Relaxed structures from a DFT study of CHCHCHCHCHC adsorbed on Si-terminated tetragonal MoSi2(112)

They can include metastable forms and reference structures, such as a clean host or a free molecule. Learned potentials proposed many of the starting structures, and made any amorphous part.

A slab (C6H5Mo24Si60), relaxed in rev-vdW-DF2 with the first 48 atoms held:
95
Lattice="12.8556 0 0 -3.222 9.6417 0 0 0 25" pbc="T T F"
Si 3.178 3.18 6
Si 9.606 3.18 6
Si -0.039 6.394 6
Si 6.389 6.394 6
Si 3.172 9.608 6
Si 9.6 9.608 6
Si 5.609 2.397 6.673
Si 12.036 2.397 6.673
Si 2.392 5.611 6.673
Si 8.82 5.611 6.673
Si -0.825 8.825 6.673
Si 5.603 8.825 6.673
Mo 1.581 1.583 7.321
Mo 8.009 1.583 7.321
Mo 4.793 4.797 7.321
Mo 11.22 4.797 7.321
Mo 1.576 8.011 7.321
Mo 8.004 8.011 7.321
Si 3.982 0.769 7.968
Si 10.41 0.769 7.968
Si 0.765 3.983 7.968
Si 7.193 3.983 7.968
Si 3.977 7.197 7.968
Si 10.404 7.197 7.968
Si 3.196 3.199 8.641
Si 9.624 3.199 8.641
Si -0.02 6.413 8.641
Si 6.407 6.413 8.641
Si 3.191 9.627 8.641
Si 9.619 9.627 8.641
Mo 5.597 2.385 9.289
Mo 12.024 2.385 9.289
Mo 2.38 5.599 9.289
Mo 8.808 5.599 9.289
Mo -0.836 8.813 9.289
Mo 5.591 8.813 9.289
Si 1.57 1.571 9.937
Si 7.997 1.571 9.937
Si 4.781 4.785 9.937
Si 11.209 4.785 9.937
Si 1.564 7.999 9.937
Si 7.992 7.999 9.937
Si 4 0.787 10.609
Si 10.428 0.787 10.609
Si 0.784 4.001 10.609
Si 7.212 4.001 10.609
Si 3.995 7.215 10.609
Si 10.423 7.215 10.609
Mo 9.609 3.179 11.231
Mo 3.199 3.195 11.266
Mo -0.028 6.409 11.252
Mo 6.412 6.418 11.32
Mo 3.178 9.624 11.266
Mo 9.603 9.623 11.272
Si 5.61 2.404 11.837
Si 2.396 5.613 11.847
Si -0.815 8.822 11.834
Si 12.046 2.387 11.873
Si 8.818 5.605 11.91
Si 5.615 8.832 11.854
Si 7.972 1.598 12.67
Si 4.756 4.804 12.716
Si 11.218 4.78 12.677
Si 1.543 8.021 12.72
Si 8.049 8.035 12.675
Si 1.542 1.6 12.756
Mo 0.791 4.032 13.147
Mo 4.012 0.806 13.173
Mo 10.434 0.82 13.184
Mo 7.231 4.008 13.203
Mo -2.407 7.205 13.153
Mo 3.99 7.252 13.169
Si 9.548 3.168 13.769
Si 6.324 0.007 13.867
Si 3.106 3.221 13.868
Si -0.105 6.422 13.857
Si 6.238 6.501 13.874
Si 9.511 9.628 13.898
Si 5.5 2.572 14.295
Si 2.24 5.855 14.306
Si -0.986 9.048 14.271
Si 5.418 9.152 14.316
Si 11.78 2.958 14.517
Si 9.2 5.558 14.652
C 7.345 5.585 14.97
C 7.142 5.121 16.341
C 11.479 3.224 16.358
C 9.607 5.064 16.501
H 6.131 4.976 16.737
H 9.977 6.05 16.872
H -0.748 2.609 17.016
C 10.615 4.047 16.988
C 8.236 4.844 17.091
H 10.625 3.997 18.089
H 8.146 4.427 18.1

A slab (C6H5Mo24Si60), relaxed in rev-vdW-DF2 with the first 48 atoms held:
95
Lattice="12.8556 0 0 -3.222 9.6417 0 0 0 25" pbc="T T F"
Si 3.178 3.18 6
Si 9.606 3.18 6
Si -0.039 6.394 6
Si 6.389 6.394 6
Si 3.172 9.608 6
Si 9.6 9.608 6
Si 5.609 2.397 6.673
Si 12.036 2.397 6.673
Si 2.392 5.611 6.673
Si 8.82 5.611 6.673
Si -0.825 8.825 6.673
Si 5.603 8.825 6.673
Mo 1.581 1.583 7.321
Mo 8.009 1.583 7.321
Mo 4.793 4.797 7.321
Mo 11.22 4.797 7.321
Mo 1.576 8.011 7.321
Mo 8.004 8.011 7.321
Si 3.982 0.769 7.968
Si 10.41 0.769 7.968
Si 0.765 3.983 7.968
Si 7.193 3.983 7.968
Si 3.977 7.197 7.968
Si 10.404 7.197 7.968
Si 3.196 3.199 8.641
Si 9.624 3.199 8.641
Si -0.02 6.413 8.641
Si 6.407 6.413 8.641
Si 3.191 9.627 8.641
Si 9.619 9.627 8.641
Mo 5.597 2.385 9.289
Mo 12.024 2.385 9.289
Mo 2.38 5.599 9.289
Mo 8.808 5.599 9.289
Mo -0.836 8.813 9.289
Mo 5.591 8.813 9.289
Si 1.57 1.571 9.937
Si 7.997 1.571 9.937
Si 4.781 4.785 9.937
Si 11.209 4.785 9.937
Si 1.564 7.999 9.937
Si 7.992 7.999 9.937
Si 4 0.787 10.609
Si 10.428 0.787 10.609
Si 0.784 4.001 10.609
Si 7.212 4.001 10.609
Si 3.995 7.215 10.609
Si 10.423 7.215 10.609
Mo 3.198 3.195 11.299
Mo 9.62 3.184 11.251
Mo -0.027 6.414 11.258
Mo 6.394 6.401 11.268
Mo 3.192 9.624 11.28
Mo 9.611 9.617 11.265
Si 8.82 5.619 11.843
Si 5.605 2.391 11.908
Si 12.04 2.395 11.851
Si 2.394 5.618 11.853
Si -0.841 8.835 11.874
Si 5.606 8.822 11.854
Si 8.059 1.583 12.626
Si 4.824 4.821 12.702
Si 11.205 4.77 12.714
Si 1.574 8.036 12.684
Si 8.018 8.002 12.731
Si 1.58 1.568 12.751
Mo 3.999 0.764 13.215
Mo 10.448 0.803 13.172
Mo 0.796 4.032 13.171
Mo 7.247 4.009 13.156
Mo 10.44 7.218 13.163
Mo 4 7.252 13.168
Si -0.043 6.377 13.799
Si 9.633 3.145 13.852
Si 3.136 3.37 13.856
Si 6.437 6.36 13.868
Si -3.177 9.582 13.866
Si 3.178 9.582 13.888
Si -0.667 2.322 14.339
Si 9.012 5.521 14.311
Si 5.784 8.736 14.331
Si 5.952 2.266 14.419
Si 2.351 5.778 14.352
Si -0.614 8.624 14.538
C 4.168 2.282 14.962
C 3.565 1.359 15.831
H 4.19 0.601 16.324
H 1.87 2.617 16.31
C 2.273 1.608 16.439
C -0.818 8.212 16.377
H -0.692 7.142 16.589
C 1.591 0.74 17.233
C -1.311 8.981 17.379
H 0.731 1.121 17.794
H -1.574 8.508 18.332

A slab (C6H5Mo24Si60), relaxed in rev-vdW-DF2 with the first 48 atoms held:
95
Lattice="12.8556 0 0 -3.222 9.6417 0 0 0 25" pbc="T T F"
Si 3.178 3.18 6
Si 9.606 3.18 6
Si -0.039 6.394 6
Si 6.389 6.394 6
Si 3.172 9.608 6
Si 9.6 9.608 6
Si 5.609 2.397 6.673
Si 12.036 2.397 6.673
Si 2.392 5.611 6.673
Si 8.82 5.611 6.673
Si -0.825 8.825 6.673
Si 5.603 8.825 6.673
Mo 1.581 1.583 7.321
Mo 8.009 1.583 7.321
Mo 4.793 4.797 7.321
Mo 11.22 4.797 7.321
Mo 1.576 8.011 7.321
Mo 8.004 8.011 7.321
Si 3.982 0.769 7.968
Si 10.41 0.769 7.968
Si 0.765 3.983 7.968
Si 7.193 3.983 7.968
Si 3.977 7.197 7.968
Si 10.404 7.197 7.968
Si 3.196 3.199 8.641
Si 9.624 3.199 8.641
Si -0.02 6.413 8.641
Si 6.407 6.413 8.641
Si 3.191 9.627 8.641
Si 9.619 9.627 8.641
Mo 5.597 2.385 9.289
Mo 12.024 2.385 9.289
Mo 2.38 5.599 9.289
Mo 8.808 5.599 9.289
Mo -0.836 8.813 9.289
Mo 5.591 8.813 9.289
Si 1.57 1.571 9.937
Si 7.997 1.571 9.937
Si 4.781 4.785 9.937
Si 11.209 4.785 9.937
Si 1.564 7.999 9.937
Si 7.992 7.999 9.937
Si 4 0.787 10.609
Si 10.428 0.787 10.609
Si 0.784 4.001 10.609
Si 7.212 4.001 10.609
Si 3.995 7.215 10.609
Si 10.423 7.215 10.609
Mo 3.182 3.191 11.266
Mo 9.614 3.195 11.258
Mo -0.027 6.409 11.282
Mo 6.406 6.413 11.275
Mo 3.184 9.61 11.254
Mo 9.622 9.623 11.304
Si 5.612 2.399 11.834
Si 12.033 2.411 11.856
Si 2.391 5.607 11.856
Si 8.819 5.611 11.874
Si -0.837 8.825 11.902
Si 5.613 8.817 11.857
Si 1.619 8.015 12.618
Si 1.601 1.615 12.702
Si 7.986 1.574 12.712
Si 4.79 4.792 12.714
Si 11.194 4.819 12.733
Si 8.005 8.018 12.746
Mo 4.038 0.811 13.15
Mo 7.217 3.998 13.139
Mo 10.433 0.812 13.171
Mo 0.795 4.039 13.169
Mo 4.014 7.239 13.183
Mo 10.426 7.202 13.244
Si 9.551 3.223 13.842
Si 6.384 6.4 13.849
Si 12.74 0.161 13.872
Si 3.192 3.177 13.863
Si -0.023 6.397 13.878
Si 3.146 9.622 13.85
Si 5.646 2.467 14.308
Si 11.87 2.686 14.347
Si 2.511 5.583 14.347
Si 5.516 9.02 14.349
Si -0.475 8.748 14.407
Si 8.658 5.717 14.522
C -2.262 8.744 14.947
C 10.09 7.705 15.758
H 9.016 7.701 15.992
C 8.407 5.265 16.329
H 7.489 4.672 16.444
C -1.924 6.969 16.681
H -0.89 7.319 16.779
C 9.225 5.32 17.416
C 10.514 5.955 17.485
H -1.649 5.587 18.247
H 8.912 4.781 18.318

A slab (C6H5Mo24Si60), relaxed in rev-vdW-DF2 with the first 48 atoms held:
95
Lattice="12.8556 0 0 -3.222 9.6417 0 0 0 25" pbc="T T F"
Si 3.178 3.18 6
Si 9.606 3.18 6
Si -0.039 6.394 6
Si 6.389 6.394 6
Si 3.172 9.608 6
Si 9.6 9.608 6
Si 5.609 2.397 6.673
Si 12.036 2.397 6.673
Si 2.392 5.611 6.673
Si 8.82 5.611 6.673
Si -0.825 8.825 6.673
Si 5.603 8.825 6.673
Mo 1.581 1.583 7.321
Mo 8.009 1.583 7.321
Mo 4.793 4.797 7.321
Mo 11.22 4.797 7.321
Mo 1.576 8.011 7.321
Mo 8.004 8.011 7.321
Si 3.982 0.769 7.968
Si 10.41 0.769 7.968
Si 0.765 3.983 7.968
Si 7.193 3.983 7.968
Si 3.977 7.197 7.968
Si 10.404 7.197 7.968
Si 3.196 3.199 8.641
Si 9.624 3.199 8.641
Si -0.02 6.413 8.641
Si 6.407 6.413 8.641
Si 3.191 9.627 8.641
Si 9.619 9.627 8.641
Mo 5.597 2.385 9.289
Mo 12.024 2.385 9.289
Mo 2.38 5.599 9.289
Mo 8.808 5.599 9.289
Mo -0.836 8.813 9.289
Mo 5.591 8.813 9.289
Si 1.57 1.571 9.937
Si 7.997 1.571 9.937
Si 4.781 4.785 9.937
Si 11.209 4.785 9.937
Si 1.564 7.999 9.937
Si 7.992 7.999 9.937
Si 4 0.787 10.609
Si 10.428 0.787 10.609
Si 0.784 4.001 10.609
Si 7.212 4.001 10.609
Si 3.995 7.215 10.609
Si 10.423 7.215 10.609
Mo 3.179 3.189 11.268
Mo 9.618 3.205 11.269
Mo -0.016 6.409 11.27
Mo 6.419 6.421 11.317
Mo 3.18 9.619 11.274
Mo 9.62 9.612 11.294
Si 12.038 2.405 11.843
Si 2.4 5.603 11.848
Si 5.6 2.394 11.852
Si 8.803 5.62 11.865
Si -0.832 8.822 11.911
Si 5.616 8.813 11.868
Si 1.612 8.012 12.645
Si 8.026 8.031 12.642
Si 7.979 1.585 12.715
Si 4.789 4.796 12.726
Si 11.234 4.798 12.681
Si 1.564 1.559 12.765
Mo 10.421 0.812 13.124
Mo 4.004 0.799 13.195
Mo 0.793 4.045 13.177
Mo 7.216 4.019 13.166
Mo -2.389 7.169 13.158
Mo 4.033 7.222 13.174
Si 12.673 0.033 13.935
Si 9.632 3.116 13.855
Si 3.153 3.193 13.861
Si -0.011 6.409 13.869
Si 3.112 9.628 13.868
Si 6.395 6.401 13.987
Si -0.755 2.428 14.309
Si 5.545 2.582 14.324
Si 2.474 5.664 14.328
Si 9.059 5.363 14.361
Si 5.395 9.103 14.405
Si -0.637 8.724 14.469
C -2.464 8.506 15.022
C 10.026 7.236 15.549
C 7.289 6.891 15.753
C 8.757 6.443 15.905
H -1.989 6.709 16.028
C 6.041 9.067 16.149
H 6.735 6.059 16.252
C 6.928 8.124 16.518
H 9.058 0.266 16.822
H 8.907 5.974 16.891
H 7.44 8.213 17.488

A slab (C6H5Mo24Si60), relaxed in rev-vdW-DF2 with the first 48 atoms held:
95
Lattice="12.8556 0 0 -3.222 9.6417 0 0 0 25" pbc="T T F"
Si 3.178 3.18 6
Si 9.606 3.18 6
Si -0.039 6.394 6
Si 6.389 6.394 6
Si 3.172 9.608 6
Si 9.6 9.608 6
Si 5.609 2.397 6.673
Si 12.036 2.397 6.673
Si 2.392 5.611 6.673
Si 8.82 5.611 6.673
Si -0.825 8.825 6.673
Si 5.603 8.825 6.673
Mo 1.581 1.583 7.321
Mo 8.009 1.583 7.321
Mo 4.793 4.797 7.321
Mo 11.22 4.797 7.321
Mo 1.576 8.011 7.321
Mo 8.004 8.011 7.321
Si 3.982 0.769 7.968
Si 10.41 0.769 7.968
Si 0.765 3.983 7.968
Si 7.193 3.983 7.968
Si 3.977 7.197 7.968
Si 10.404 7.197 7.968
Si 3.196 3.199 8.641
Si 9.624 3.199 8.641
Si -0.02 6.413 8.641
Si 6.407 6.413 8.641
Si 3.191 9.627 8.641
Si 9.619 9.627 8.641
Mo 5.597 2.385 9.289
Mo 12.024 2.385 9.289
Mo 2.38 5.599 9.289
Mo 8.808 5.599 9.289
Mo -0.836 8.813 9.289
Mo 5.591 8.813 9.289
Si 1.57 1.571 9.937
Si 7.997 1.571 9.937
Si 4.781 4.785 9.937
Si 11.209 4.785 9.937
Si 1.564 7.999 9.937
Si 7.992 7.999 9.937
Si 4 0.787 10.609
Si 10.428 0.787 10.609
Si 0.784 4.001 10.609
Si 7.212 4.001 10.609
Si 3.995 7.215 10.609
Si 10.423 7.215 10.609
Mo 9.618 3.185 11.243
Mo 3.195 3.188 11.305
Mo -0.025 6.417 11.282
Mo 6.397 6.404 11.268
Mo 3.188 9.624 11.275
Mo 9.62 9.611 11.296
Si 8.827 5.617 11.829
Si 5.6 2.398 11.893
Si 12.055 2.387 11.86
Si 2.398 5.611 11.86
Si -0.861 8.837 11.922
Si 5.606 8.821 11.857
Si 8.047 1.587 12.606
Si 1.606 8.025 12.633
Si 4.817 4.817 12.729
Si 11.208 4.789 12.66
Si 8.012 8.004 12.685
Si 1.583 1.563 12.798
Mo 4.034 0.769 13.229
Mo 10.423 0.813 13.153
Mo 0.798 4.027 13.168
Mo 7.249 4.011 13.152
Mo 10.441 7.18 13.205
Mo 4.01 7.264 13.168
Si 9.609 3.166 13.828
Si 12.727 0.136 13.919
Si 3.148 3.369 13.899
Si -0.04 6.321 13.867
Si 6.441 6.403 13.861
Si 3.2 9.592 13.879
Si 8.89 5.553 14.297
Si 5.985 2.281 14.403
Si 11.948 2.584 14.376
Si 2.399 5.74 14.357
Si -0.402 8.573 14.442
Si 5.727 8.79 14.357
C 4.214 2.279 14.966
C 10.03 8.448 15.101
H 9.166 8.088 15.684
C 3.708 1.228 15.751
C -1.564 8.68 15.946
H 4.442 0.542 16.201
C 2.43 1.342 16.473
H -1.386 7.812 16.609
C 1.566 0.334 16.667
H 2.204 2.334 16.878
H 0.655 0.51 17.252
